Relaxed structures: Au(111) on W2C(101) (ζ-Fe2N structure)

The metal film is strained to fit the substrate, and the learned potential PET-MAD placed it. DFT then relaxed the substrate's upper half and the film's two nearest planes, with the rest of the film rigid.

The strained film alone (48 Au atoms), relaxed in r2SCAN+rVV10:
48
Lattice="0 6.0644 0 -14.0252 0 0 0 0 29.764" pbc="T T F"
Au -12.758 0.763 16.911
Au -8.081 0.757 16.909
Au -3.404 0.757 16.909
Au -10.412 2.283 16.911
Au -5.741 2.278 16.91
Au -1.068 2.274 16.913
Au -12.756 3.791 16.915
Au -8.072 3.79 16.908
Au -3.405 3.792 16.905
Au -10.422 5.317 16.913
Au -5.742 5.311 16.909
Au -1.062 5.305 16.909
Au -11.052 0.757 19.346
Au -6.378 0.76 19.344
Au -1.704 0.758 19.347
Au -13.391 2.276 19.346
Au -8.716 2.275 19.343
Au -4.04 2.274 19.347
Au -11.053 3.792 19.345
Au -6.378 3.792 19.345
Au -1.703 3.792 19.346
Au -13.391 5.308 19.345
Au -8.715 5.307 19.344
Au -4.041 5.307 19.343
Au -14.022 0.76 21.74
Au -9.347 0.76 21.74
Au -4.672 0.76 21.74
Au -11.684 2.276 21.74
Au -7.009 2.276 21.74
Au -2.334 2.276 21.74
Au -14.022 3.792 21.74
Au -9.347 3.792 21.74
Au -4.672 3.792 21.74
Au -11.684 5.308 21.74
Au -7.009 5.308 21.74
Au -2.334 5.308 21.74
Au -12.463 0.76 24.107
Au -7.788 0.76 24.107
Au -3.113 0.76 24.107
Au -10.126 2.276 24.107
Au -5.451 2.276 24.107
Au -0.776 2.276 24.107
Au -12.463 3.792 24.107
Au -7.788 3.792 24.107
Au -3.113 3.792 24.107
Au -10.126 5.308 24.107
Au -5.451 5.308 24.107
Au -0.776 5.308 24.107

The substrate's slab alone (24 C and 48 W atoms), relaxed in r2SCAN+rVV10:
72
Lattice="0 6.0644 0 -14.0252 0 0 0 0 29.764" pbc="T T F"
C -11.891 3.778 5.5
C -4.879 3.778 5.5
C -8.389 2.243 5.686
C -1.377 2.243 5.686
W -13.385 2.267 5.741
W -6.372 2.267 5.741
C -8.369 5.298 5.712
C -1.356 5.298 5.712
W -13.352 5.299 5.764
W -6.339 5.299 5.764
W -10.374 2.391 6.168
W -3.362 2.391 6.168
W -10.357 5.159 6.175
W -3.344 5.159 6.175
W -8.21 0.743 7.227
W -1.197 0.743 7.227
W -8.213 3.766 7.194
W -1.201 3.766 7.194
C -10.305 0.749 7.456
C -3.292 0.749 7.456
W -12.389 0.762 7.699
W -5.376 0.762 7.699
W -12.371 3.75 7.8
W -5.358 3.75 7.8
W -10.127 2.262 8.934
W -3.115 2.262 8.934
W -10.125 5.309 8.939
W -3.112 5.309 8.939
C -8.67 3.768 9.223
C -1.658 3.768 9.223
C -12.187 5.33 9.216
C -5.175 5.33 9.216
W -7.198 2.287 9.523
W -0.185 2.287 9.523
W -7.24 5.319 9.477
W -0.227 5.319 9.477
W -11.998 0.725 10.721
W -4.985 0.725 10.721
W -12.057 3.762 10.669
W -5.045 3.762 10.669
C -7.085 0.752 10.94
C -0.072 0.752 10.94
C -10.606 2.277 11.042
C -3.594 2.277 11.042
W -9.167 0.751 11.243
W -2.155 0.751 11.243
W -9.177 3.802 11.261
W -2.165 3.802 11.261
W -14.02 2.272 12.439
W -7.007 2.272 12.439
W -13.95 5.372 12.475
W -6.937 5.372 12.475
C -12.547 3.796 12.693
C -5.534 3.796 12.693
C -9.011 5.338 12.739
C -1.998 5.338 12.739
W -11.081 5.345 12.958
W -4.069 5.345 12.958
W -11.049 2.352 13.104
W -4.036 2.352 13.104
W -8.779 3.611 13.938
W -1.766 3.611 13.938
W -8.951 0.864 14.107
W -1.939 0.864 14.107
W -12.965 0.707 14.482
C -10.934 0.705 14.535
W -5.953 0.707 14.482
C -3.921 0.705 14.535
W -13.195 3.788 14.582
W -6.182 3.788 14.582
C -7.448 2.168 14.834
C -0.436 2.168 14.834

The strained film alone (48 Au atoms), relaxed in r2SCAN+rVV10:
48
Lattice="0 6.0644 0 -14.0252 0 0 0 0 29.764" pbc="T T F"
Au -12.361 1.124 16.98
Au -7.686 1.124 16.98
Au -3.011 1.124 16.98
Au -10.023 2.64 16.98
Au -5.348 2.64 16.98
Au -0.673 2.64 16.98
Au -12.361 4.156 16.98
Au -7.686 4.156 16.98
Au -3.011 4.156 16.98
Au -10.023 5.672 16.98
Au -5.348 5.672 16.98
Au -0.673 5.672 16.98
Au -10.73 1.123 19.419
Au -6.055 1.123 19.418
Au -1.38 1.123 19.419
Au -13.068 2.639 19.419
Au -8.393 2.639 19.419
Au -3.718 2.639 19.419
Au -10.73 4.155 19.419
Au -6.055 4.155 19.418
Au -1.38 4.155 19.419
Au -13.068 5.672 19.419
Au -8.393 5.672 19.419
Au -3.718 5.672 19.419
Au -13.798 1.125 21.813
Au -9.123 1.125 21.813
Au -4.448 1.125 21.813
Au -11.46 2.641 21.813
Au -6.785 2.641 21.813
Au -2.11 2.641 21.813
Au -13.798 4.157 21.813
Au -9.123 4.157 21.813
Au -4.448 4.157 21.813
Au -11.46 5.673 21.813
Au -6.785 5.673 21.813
Au -2.11 5.673 21.813
Au -12.239 1.125 24.18
Au -7.564 1.125 24.18
Au -2.889 1.125 24.18
Au -9.902 2.641 24.18
Au -5.227 2.641 24.18
Au -0.552 2.641 24.18
Au -12.239 4.157 24.18
Au -7.564 4.157 24.18
Au -2.889 4.157 24.18
Au -9.902 5.673 24.18
Au -5.227 5.673 24.18
Au -0.552 5.673 24.18
